Relaxed structures from a DFT study of Na on Ga's site at the threading mixed (a+c) dislocation in GaN (P63mc)

They can include metastable forms and reference structures, such as a clean host or a free molecule. Learned potentials proposed many of the starting structures, and made any amorphous part.

The defect in the dipole's cell (Ga335N336Na, net moment 2 μB), relaxed in r2SCAN:
672
Lattice="19.2073 -19.3712 2.4399 18.9034 19.3712 -3.2153 0 0 10.3674" pbc="T T T"
N 16.949 11.997 -1.875
N 20.164 11.987 -1.764
N 23.338 11.995 -1.798
N 15.477 14.846 -1.814
N 18.725 14.778 -1.662
N 21.71 9.194 -1.587
Ga 13.672 10.167 -1.551
N 21.921 14.769 -1.646
Ga 28.043 7.446 -1.506
Ga 26.451 10.164 -1.375
N 20.629 17.541 -1.436
N 17.452 17.577 -1.446
Ga 16.89 10.119 -1.281
Ga 15.338 12.948 -1.321
Ga 24.91 7.419 -1.203
Ga 23.281 10.145 -1.173
Ga 24.937 12.918 -1.194
Ga 26.622 4.713 -1.122
Ga 18.547 7.351 -1.144
Ga 21.757 7.387 -1.065
Ga 20.125 10.12 -1.149
Ga 18.571 12.9 -1.138
Ga 21.768 12.906 -1.105
Ga 17.154 15.703 -1.003
Ga 20.334 4.604 -0.908
Ga 23.514 4.636 -0.933
Ga 20.358 15.675 -0.944
Ga 28.592 2.088 -0.79
Ga 25.463 1.905 -0.686
Ga 19.084 18.455 -0.717
Ga 35.335 0.98 -0.631
Ga 32.204 1.266 -0.617
Ga 19.141 1.816 -0.615
Ga 22.303 1.86 -0.624
Ga 30.316 -0.51 -0.486
N 32.567 4.785 -0.374
Ga 21.06 -0.932 -0.287
Ga 24.222 -0.894 -0.314
Ga 27.364 -0.813 -0.33
N 7.078 4.642 -0.281
Ga 12.851 0.538 -0.125
Ga 34.17 3.788 -0.116
N 10.351 4.576 -0.113
N 8.859 7.397 -0.063
Ga 26.214 -3.635 0.029
Ga 9.882 0.843 0.029
Ga 3.567 0.923 0.047
Ga 6.731 0.915 0.036
N 31.305 -4.391 0.119
N 10.518 10.21 0.099
Ga 29.488 -3.554 0.245
N 12.115 7.325 0.22
Ga 16.794 -3.802 0.32
Ga 5.443 3.697 0.261
Ga 8.652 3.665 0.33
N 29.556 4.795 0.269
Ga 28.021 -6.378 0.361
N 13.711 4.409 0.404
N 27.984 7.468 0.434
N 13.714 10.183 0.421
Ga 7.209 6.47 0.454
Ga 11.924 3.577 0.557
Ga 10.426 6.414 0.64
N 15.324 7.282 0.593
N 26.416 10.185 0.567
N 15.37 12.971 0.647
Ga 31.272 -6.288 0.725
N 12.204 -4.771 0.725
Ga 31.193 4.077 0.715
N 24.896 7.413 0.74
N 16.904 10.126 0.684
Ga 15.399 -6.589 0.835
N 26.597 4.686 0.82
N 18.561 7.326 0.818
N 20.095 10.148 0.829
N 23.297 10.18 0.796
N 18.563 12.928 0.821
N 21.748 12.939 0.845
N 24.902 12.956 0.753
N 10.644 -7.436 0.882
N 17.129 4.501 0.933
Ga 29.609 6.603 0.885
N 21.761 7.35 0.905
Ga 12.077 9.207 0.867
N 33.483 -1.652 0.997
N 23.528 4.609 1.018
Ga 13.67 6.289 1.018
N 17.129 15.734 0.957
N 20.322 15.71 1.012
Ga 13.846 -9.27 1.072
N 20.362 4.568 1.052
Ga 28.023 9.273 1.058
Ga 13.692 12.058 1.071
N 7.551 -7.386 1.228
Ga 13.847 -4.062 1.186
Ga 33.131 -3.532 1.246
N 28.649 2.007 1.161
Ga 15.271 9.176 1.188
N 19.041 18.498 1.236
Ga 12.276 -6.584 1.334
N 9.225 -4.664 1.263
N 35.356 1.033 1.328
N 32.235 1.343 1.322
N 19.17 1.771 1.344
N 22.336 1.827 1.334
N 25.5 1.866 1.272
Ga 26.503 6.531 1.315
Ga 24.887 9.247 1.33
Ga 16.932 11.983 1.346
N 30.296 -0.531 1.439
N 16.014 1.63 1.357
Ga 28.197 3.836 1.41
Ga 16.951 6.401 1.407
Ga 18.498 9.199 1.396
Ga 21.711 9.227 1.427
Ga 23.34 12.009 1.421
Ga 15.45 14.8 1.398
Ga 10.695 -9.239 1.5
N 6.16 -4.6 1.49
Ga 20.182 6.442 1.549
Ga 23.377 6.47 1.519
Ga 20.152 11.989 1.454
N 11.201 -1.985 1.562
N 24.248 -0.93 1.641
N 27.379 -0.857 1.62
Ga 15.614 3.504 1.598
Ga 18.7 14.749 1.556
Ga 21.9 14.75 1.584
N 8.058 -1.846 1.679
N 14.764 -1.37 1.707
N 17.905 -1.065 1.728
N 21.085 -0.971 1.67
Ga 35.143 -0.851 1.74
Ga 25.14 3.727 1.686
Ga 9.162 -6.504 1.775
Ga 10.83 -3.823 1.847
N 4.895 -1.827 1.754
N 12.834 0.567 1.805
Ga 18.812 3.646 1.751
Ga 21.998 3.694 1.776
N 34.144 3.869 1.817
Ga 17.43 17.538 1.778
Ga 20.601 17.515 1.79
Ga 32.115 -0.58 1.883
N 19.876 -3.754 2.025
N 23.035 -3.715 1.95
N 26.243 -3.675 1.99
N 3.593 0.946 2.002
N 6.756 0.942 1.99
N 9.897 0.883 1.981
Ga 27.159 1.031 1.992
Ga 30.359 1.474 2.027
N 23.069 -14.723 2.122
Ga 7.766 -3.705 2.129
Ga 17.672 0.823 2.11
Ga 20.809 0.905 2.085
Ga 23.972 0.946 2.053
Ga 33.849 2.016 2.126
N 19.9 -14.718 2.191
N 21.624 -6.489 2.193
N 24.817 -6.46 2.175
Ga 4.626 -3.689 2.246
N 29.511 -3.559 2.192
N 5.468 3.721 2.219
N 21.63 -11.979 2.271
N 24.827 -11.967 2.252
N 23.269 -9.225 2.263
N 26.485 -9.196 2.321
N 28.056 -6.397 2.326
N 16.772 -3.886 2.257
Ga 14.655 0.574 2.253
N 8.683 3.699 2.292
N 16.783 -14.653 2.385
N 18.475 -11.967 2.433
N 20.094 -9.247 2.361
N 18.475 -6.54 2.375
Ga 19.558 -1.888 2.445
Ga 22.72 -1.843 2.39
Ga 25.885 -1.793 2.385
Ga 29.053 -1.666 2.36
Ga 12.879 -1.401 2.406
Ga 9.705 -1.002 2.383
Ga 6.519 -0.929 2.446
N 7.231 6.489 2.413
Ga 19.607 -18.447 2.522
Ga 16.392 -2.04 2.536
Ga 3.345 -0.921 2.484
N 11.956 3.595 2.515
N 31.069 3.758 2.53
N 16.938 -9.256 2.621
N 10.46 6.431 2.606
Ga 21.475 -15.682 2.723
N 31.337 -6.29 2.704
Ga 21.494 -4.625 2.694
Ga 24.671 -4.585 2.672
Ga 11.563 1.699 2.713
Ga 2.044 1.849 2.73
Ga 8.384 1.819 2.722
Ga 5.211 1.852 2.708
Ga 18.337 -15.673 2.837
N 15.335 -11.935 2.754
Ga 23.238 -7.372 2.847
N 15.341 -6.562 2.773
Ga 27.929 -4.496 2.799
N 29.55 6.537 2.823
N 12.11 9.198 2.839
Ga 20.063 -12.918 2.942
Ga 23.223 -12.907 2.853
Ga 21.697 -10.153 2.94
Ga 24.874 -10.125 2.913
Ga 26.442 -7.326 2.903
Ga 18.39 -4.686 2.862
Ga 7.098 4.615 2.94
Ga 32.675 4.685 2.872
Ga 28.082 -10.112 3.037
N 13.788 -9.24 3.012
Ga 20.09 -7.411 2.954
N 13.728 -3.783 3.004
N 13.729 6.297 2.996
N 27.978 9.242 3
N 13.713 12.07 3.044
Ga 18.554 -10.162 3.12
Ga 29.677 -7.271 3.14
Ga 10.357 4.532 3.099
Ga 16.94 -12.883 3.179
N 12.205 -11.895 3.202
Ga 16.97 -7.441 3.237
N 33.114 -3.529 3.2
Ga 8.848 7.381 3.154
N 15.295 9.172 3.159
N 12.215 -6.528 3.273
Ga 15.319 -4.724 3.331
N 28.101 3.74 3.349
N 26.454 6.483 3.26
N 18.5 9.185 3.347
N 24.872 9.222 3.272
Ga 10.484 10.196 3.311
N 16.952 11.998 3.314
Ga 15.415 -10.143 3.449
N 10.641 -9.207 3.44
Ga 31.361 -4.425 3.357
N 16.972 6.375 3.373
Ga 12.076 7.3 3.43
N 21.707 9.221 3.422
N 20.169 12.015 3.4
N 23.337 12.026 3.364
N 15.477 14.847 3.37
N 15.539 3.516 3.532
Ga 29.703 4.743 3.513
N 20.165 6.416 3.501
N 23.355 6.435 3.463
N 18.724 14.781 3.517
N 21.921 14.774 3.54
Ga 13.832 -12.801 3.597
N 25.075 3.672 3.633
Ga 13.756 4.42 3.643
Ga 13.671 10.167 3.631
Ga 13.84 -7.446 3.671
N 9.107 -6.462 3.719
N 35.106 -0.811 3.691
N 18.766 3.615 3.709
N 21.948 3.652 3.731
Ga 28.046 7.447 3.675
N 20.629 17.544 3.747
N 17.453 17.579 3.737
N 10.737 -3.74 3.783
N 32.084 -0.565 3.818
Ga 15.291 7.292 3.802
Ga 26.458 10.162 3.808
Ga 12.268 -10.108 3.87
Ga 16.885 10.118 3.909
Ga 23.32 10.178 3.941
Ga 15.338 12.95 3.864
Ga 12.351 -4.728 3.971
N 20.754 0.856 4.039
N 23.909 0.892 4.009
N 27.091 0.97 3.952
N 30.292 1.357 3.966
Ga 18.543 7.353 4.045
Ga 24.916 7.422 3.983
Ga 20.08 10.157 4.01
Ga 24.938 12.925 3.989
Ga 10.708 -7.416 4.126
N 7.703 -3.655 4.075
N 17.622 0.783 4.06
N 33.841 2.096 4.075
Ga 17.083 4.555 4.146
Ga 26.622 4.713 4.06
Ga 21.76 7.373 4.076
Ga 18.573 12.908 4.053
Ga 21.77 12.915 4.084
N 4.579 -3.648 4.198
Ga 33.466 -1.726 4.218
N 14.618 0.546 4.186
Ga 17.153 15.705 4.18
Ga 20.356 15.678 4.238
N 22.668 -1.894 4.345
N 25.836 -1.849 4.34
N 28.978 -1.759 4.315
N 12.825 -1.328 4.342
N 9.648 -0.951 4.342
Ga 20.335 4.613 4.281
Ga 23.515 4.643 4.253
N 19.507 -1.942 4.4
N 3.296 -0.879 4.438
N 6.463 -0.882 4.402
Ga 28.593 2.088 4.394
N 19.63 -18.416 4.477
Ga 7.575 -7.385 4.471
Ga 9.254 -4.69 4.506
N 16.39 -2.117 4.487
Ga 25.463 1.907 4.495
Ga 19.083 18.456 4.467
N 21.445 -4.665 4.646
N 24.643 -4.619 4.632
Ga 35.337 0.977 4.552
Ga 32.205 1.265 4.566
Ga 15.988 1.71 4.579
Ga 19.142 1.82 4.566
Ga 22.304 1.863 4.559
N 21.494 -15.658 4.676
Ga 6.152 -4.617 4.722
Ga 30.317 -0.51 4.698
N 11.501 1.781 4.672
N 1.996 1.89 4.683
N 5.168 1.892 4.663
N 8.345 1.866 4.679
N 18.343 -15.64 4.786
N 23.232 -12.89 4.807
N 23.219 -7.387 4.802
N 18.315 -4.742 4.806
N 27.919 -4.546 4.77
Ga 11.149 -2.072 4.795
N 32.569 4.783 4.809
N 20.056 -12.9 4.891
N 21.683 -10.15 4.89
N 24.879 -10.122 4.87
N 20.046 -7.43 4.901
N 26.446 -7.342 4.866
Ga 8.026 -1.88 4.905
Ga 14.736 -1.286 4.944
Ga 17.885 -1 4.949
Ga 21.061 -0.93 4.896
Ga 24.222 -0.892 4.87
Ga 27.364 -0.812 4.854
N 7.078 4.642 4.902
N 28.105 -10.112 5.002
Ga 4.865 -1.851 4.981
N 16.911 -12.86 5.12
N 18.519 -10.161 5.064
N 29.712 -7.288 5.113
Ga 12.851 0.538 5.058
Ga 34.172 3.786 5.067
N 10.35 4.575 5.07
N 8.858 7.397 5.121
Ga 18.094 -17.504 5.241
N 16.902 -7.471 5.18
Ga 23.011 -3.68 5.178
Ga 26.214 -3.634 5.212
Ga 9.881 0.841 5.213
Ga 3.567 0.921 5.231
Ga 6.731 0.913 5.22
N 15.203 -4.813 5.268
N 31.305 -4.39 5.303
Ga 19.863 -3.713 5.258
N 10.514 10.209 5.282
Ga 19.953 -14.754 5.425
Ga 23.105 -14.75 5.351
N 15.36 -10.159 5.39
Ga 21.624 -6.463 5.425
Ga 24.8 -6.432 5.401
Ga 29.488 -3.553 5.428
Ga 5.443 3.696 5.445
N 12.112 7.324 5.404
N 13.766 -12.843 5.537
Ga 21.661 -11.99 5.504
Ga 24.838 -11.977 5.478
Ga 23.275 -9.215 5.493
Ga 26.472 -9.191 5.543
Ga 28.021 -6.378 5.544
Ga 16.794 -3.801 5.503
Ga 8.652 3.664 5.513
N 29.56 4.792 5.452
Ga 16.859 -14.706 5.625
Ga 20.121 -9.239 5.598
N 13.767 -7.479 5.611
Ga 18.497 -6.511 5.616
N 13.711 4.406 5.587
Ga 7.208 6.469 5.637
N 27.988 7.465 5.616
N 13.702 10.183 5.603
Ga 18.528 -11.986 5.672
Ga 11.923 3.575 5.74
N 12.207 -10.137 5.809
Ga 10.424 6.413 5.823
N 15.318 7.28 5.775
N 26.44 10.186 5.752
N 23.528 10.316 5.835
N 15.364 12.975 5.83
Ga 16.987 -9.267 5.862
Ga 31.272 -6.288 5.909
N 12.205 -4.77 5.909
Ga 31.196 4.073 5.899
N 24.898 7.407 5.932
N 16.866 10.126 5.87
N 19.887 10.277 5.89
N 24.916 12.98 5.939
Ga 15.403 -11.972 5.995
Ga 15.399 -6.588 6.018
N 26.602 4.68 6.002
N 21.771 7.108 5.973
N 18.558 7.329 6.01
Ga 12.07 9.206 6.05
N 21.745 12.94 6.041
N 18.545 12.964 6.01
N 10.644 -7.436 6.065
N 17.124 4.499 6.117
Ga 29.613 6.599 6.068
N 17.121 15.745 6.14
N 33.483 -1.651 6.181
N 20.349 4.542 6.24
N 23.546 4.576 6.204
Ga 13.667 6.287 6.202
Ga 28.04 9.266 6.246
N 20.32 15.717 6.195
Ga 13.847 -9.269 6.255
N 28.65 2.004 6.345
Ga 13.689 12.057 6.254
Ga 12.275 -11.933 6.444
N 7.55 -7.386 6.415
N 9.226 -4.664 6.447
Ga 13.848 -4.062 6.37
Ga 33.13 -3.531 6.43
Ga 15.251 9.172 6.374
N 19.04 18.501 6.421
Ga 12.277 -6.583 6.517
N 35.356 1.034 6.511
N 32.235 1.344 6.505
N 16.012 1.63 6.542
N 19.167 1.764 6.526
N 22.335 1.818 6.517
N 25.505 1.856 6.454
Ga 26.51 6.524 6.5
Ga 24.917 9.233 6.535
Ga 16.928 11.985 6.524
N 30.297 -0.532 6.622
Ga 28.202 3.833 6.594
Ga 16.946 6.4 6.59
Ga 18.484 9.211 6.583
Na 21.717 9.244 6.57
Ga 20.131 11.998 6.644
Ga 23.349 12.041 6.627
Ga 15.447 14.802 6.581
Ga 10.697 -9.239 6.68
N 6.161 -4.597 6.67
N 11.201 -1.985 6.746
Ga 20.172 6.428 6.748
Ga 23.388 6.437 6.715
Ga 18.694 14.768 6.745
N 24.248 -0.933 6.825
N 27.38 -0.861 6.804
Ga 15.606 3.504 6.779
Ga 21.897 14.758 6.769
N 4.895 -1.826 6.937
N 8.058 -1.845 6.862
N 14.763 -1.371 6.89
N 17.904 -1.067 6.911
N 21.084 -0.974 6.853
Ga 35.143 -0.851 6.923
Ga 18.797 3.634 6.94
Ga 25.153 3.712 6.875
Ga 9.163 -6.503 6.958
Ga 10.831 -3.823 7.03
N 12.833 0.567 6.988
Ga 21.998 3.685 6.958
N 34.143 3.869 7
Ga 17.427 17.545 6.963
Ga 20.6 17.52 6.975
N 23.035 -3.716 7.134
Ga 32.116 -0.58 7.066
N 18.045 -17.454 7.194
N 19.876 -3.755 7.209
N 26.243 -3.676 7.174
N 3.593 0.947 7.186
N 6.756 0.942 7.174
N 9.897 0.883 7.164
Ga 23.973 0.942 7.237
Ga 27.161 1.026 7.176
Ga 30.359 1.472 7.211
N 23.069 -14.723 7.306
Ga 7.766 -3.704 7.311
Ga 17.668 0.818 7.295
Ga 20.807 0.901 7.27
Ga 33.849 2.016 7.31
N 19.9 -14.719 7.374
N 24.827 -11.968 7.436
N 23.269 -9.225 7.447
N 21.624 -6.489 7.376
N 24.817 -6.46 7.359
N 16.772 -3.887 7.441
Ga 4.628 -3.686 7.429
N 29.511 -3.56 7.376
Ga 14.654 0.574 7.437
N 5.468 3.722 7.403
N 21.63 -11.979 7.454
N 20.094 -9.247 7.545
N 26.484 -9.197 7.505
N 28.055 -6.398 7.509
Ga 29.054 -1.667 7.544
N 8.683 3.7 7.476
N 16.784 -14.654 7.568
N 18.476 -11.967 7.617
N 18.475 -6.541 7.559
Ga 19.557 -1.89 7.629
Ga 22.72 -1.845 7.574
Ga 25.885 -1.795 7.569
Ga 12.878 -1.401 7.589
Ga 9.705 -1.002 7.566
Ga 6.519 -0.928 7.63
N 7.231 6.489 7.597
Ga 19.607 -18.449 7.705
Ga 16.391 -2.041 7.72
Ga 3.345 -0.92 7.667
N 11.955 3.595 7.699
N 31.069 3.758 7.715
N 16.939 -9.257 7.804
N 10.46 6.43 7.79
Ga 21.476 -15.683 7.906
N 15.336 -11.935 7.937
N 31.335 -6.29 7.887
Ga 21.494 -4.626 7.878
Ga 24.671 -4.586 7.856
Ga 11.562 1.699 7.897
Ga 2.044 1.85 7.914
Ga 8.384 1.819 7.906
Ga 5.211 1.852 7.892
Ga 18.338 -15.675 8.021
Ga 23.223 -12.907 8.036
Ga 23.238 -7.372 8.031
N 15.341 -6.562 7.957
Ga 18.39 -4.687 8.045
Ga 27.928 -4.496 7.983
N 29.548 6.536 8.007
N 12.11 9.198 8.023
Ga 20.063 -12.918 8.126
Ga 21.697 -10.154 8.123
Ga 24.873 -10.125 8.097
Ga 20.09 -7.411 8.138
Ga 26.442 -7.327 8.086
Ga 7.098 4.615 8.124
Ga 32.674 4.686 8.057
Ga 28.08 -10.112 8.221
N 13.791 -9.24 8.195
N 13.729 -3.784 8.188
N 13.729 6.296 8.18
N 27.975 9.241 8.185
N 13.712 12.069 8.228
Ga 18.554 -10.163 8.304
Ga 29.676 -7.271 8.324
Ga 10.357 4.532 8.283
Ga 8.848 7.381 8.337
N 15.295 9.17 8.346
Ga 16.941 -12.884 8.363
N 12.206 -11.896 8.385
Ga 16.97 -7.442 8.421
N 33.111 -3.527 8.383
N 26.452 6.482 8.443
N 12.216 -6.527 8.456
Ga 15.319 -4.725 8.514
Ga 31.358 -4.424 8.54
N 28.101 3.739 8.533
N 18.514 9.192 8.547
N 24.855 9.229 8.473
Ga 10.485 10.196 8.495
Ga 15.417 -10.144 8.632
N 10.647 -9.206 8.622
N 16.972 6.374 8.556
Ga 12.076 7.3 8.614
N 15.537 3.516 8.715
Ga 29.703 4.743 8.698
N 20.175 6.41 8.699
N 23.342 6.429 8.663
Ga 13.834 -12.803 8.781
N 25.079 3.667 8.821
Ga 13.756 4.42 8.828
Ga 13.841 -7.446 8.855
N 9.11 -6.46 8.902
N 35.104 -0.806 8.875
N 18.762 3.609 8.895
N 21.948 3.643 8.912
N 10.739 -3.739 8.966
N 32.083 -0.564 9.002
Ga 15.292 7.291 8.987
Ga 12.273 -10.109 9.054
N 27.092 0.968 9.137
Ga 12.352 -4.728 9.155
N 17.621 0.781 9.244
N 20.754 0.853 9.224
N 23.91 0.889 9.193
N 30.291 1.356 9.15
Ga 10.71 -7.416 9.31
N 7.708 -3.649 9.257
N 33.84 2.098 9.259
Ga 17.082 4.555 9.331
N 4.578 -3.643 9.382
Ga 33.465 -1.724 9.401
N 14.618 0.546 9.37
N 22.668 -1.896 9.529
N 25.836 -1.85 9.524
N 28.978 -1.76 9.499
N 12.826 -1.328 9.525
N 9.65 -0.949 9.526
N 19.506 -1.943 9.584
N 3.296 -0.875 9.621
N 6.463 -0.88 9.586
N 19.629 -18.415 9.661
Ga 7.578 -7.381 9.653
Ga 9.255 -4.688 9.69
N 16.39 -2.118 9.671
N 21.444 -4.665 9.83
N 24.643 -4.62 9.815
Ga 15.988 1.711 9.763
N 5.168 1.893 9.847
N 21.494 -15.658 9.859
Ga 6.157 -4.6 9.911
N 11.502 1.782 9.856
N 1.996 1.892 9.867
N 8.345 1.867 9.863
N 18.343 -15.639 9.97
N 23.232 -12.89 9.991
N 23.219 -7.387 9.985
N 26.446 -7.342 10.05
N 18.314 -4.743 9.99
N 27.919 -4.546 9.953
Ga 11.15 -2.071 9.979
N 20.056 -12.9 10.075
N 21.683 -10.15 10.074
N 24.879 -10.122 10.054
N 20.046 -7.43 10.085
Ga 8.028 -1.876 10.09
Ga 14.736 -1.286 10.128
Ga 17.885 -1.002 10.134
N 18.518 -10.161 10.248
N 28.105 -10.112 10.186
Ga 4.864 -1.847 10.166
N 16.911 -12.86 10.304
N 29.712 -7.288 10.297
Ga 18.093 -17.503 10.424
N 16.902 -7.471 10.363
Ga 19.863 -3.714 10.442
Ga 23.011 -3.681 10.361
Ga 23.105 -14.75 10.535
N 15.203 -4.814 10.452
Ga 19.953 -14.754 10.609
N 15.359 -10.159 10.573
Ga 21.624 -6.463 10.609
Ga 24.8 -6.432 10.585
N 13.765 -12.843 10.72
Ga 21.661 -11.99 10.688
Ga 24.838 -11.977 10.662
Ga 23.275 -9.215 10.677
Ga 26.472 -9.191 10.727
Ga 16.859 -14.706 10.809
Ga 20.121 -9.239 10.782
N 13.766 -7.479 10.795
Ga 18.497 -6.512 10.8
Ga 18.527 -11.986 10.856
N 12.206 -10.137 10.993
Ga 16.986 -9.267 11.046
Ga 15.402 -11.972 11.179
Ga 12.274 -11.933 11.629
N 18.044 -17.452 12.378
